Relaxed surfaces of KGaTe2 (I4/mcm)

Miller indices refer to the conventional cell with roughly a = 8.5 Å, c = 6.8 Å. A slab's termination, or an adsorbate's site, needn't be the most stable one. Unless it was free, the lattice is the bulk crystal's, which may come from another functional.

A (213) slab (12 Ga, 12 K and 24 Te atoms), relaxed in r2SCAN+rVV10:
48
Lattice="6.9525 0 0 1.7363 18.3152 0 0 0 27.4379" pbc="T T F"
Te 2.296 15.927 7.35
Te 6.075 5.58 7.945
K 2.666 6.628 7.982
Ga 7.228 15.74 8.697
K 2.654 12.794 8.822
Te 7.81 9.517 9.534
Te 6.043 13.569 9.472
K 0.984 0.232 9.616
Ga 5.087 4.07 9.607
Te 2.588 3.461 9.824
Te 6.061 17.562 10.12
Ga 5.67 9.318 10.751
K 0.867 6.274 11.173
Ga 5.197 15.33 11.253
Te 4.339 7.201 11.416
Te 2.611 15.227 11.744
Te 6.095 3.073 11.772
Te 4.378 11.146 12.047
K 7.893 12.087 12.146
Ga 3.467 2.974 12.284
K 7.86 18.056 13.122
Ga 3.442 8.935 13.24
Te 2.586 0.73 13.347
Te 0.852 8.848 13.726
Te 6.101 14.913 13.712
Te 2.63 4.715 14.091
Ga 3.51 14.826 14.198
K 6.045 5.705 14.316
Ga 1.75 2.472 15.154
K 6.012 11.673 15.292
Te 2.574 12.614 15.391
Te 6.074 2.373 15.665
Te 4.342 8.534 15.694
Te 2.614 16.56 16.022
Ga 1.755 8.431 16.184
K 6.086 17.487 16.265
Ga 8.235 14.443 16.687
Te 0.891 6.199 17.318
Te 2.628 1.985 17.614
Ga 7.082 1.376 17.831
K 4.232 5.214 17.822
Te 6.095 14.244 17.904
Te 7.862 10.192 17.966
K 4.298 10.967 18.616
Ga 6.677 8.021 18.741
K 4.286 17.132 19.455
Te 7.83 18.181 19.493
Te 4.656 7.834 20.088
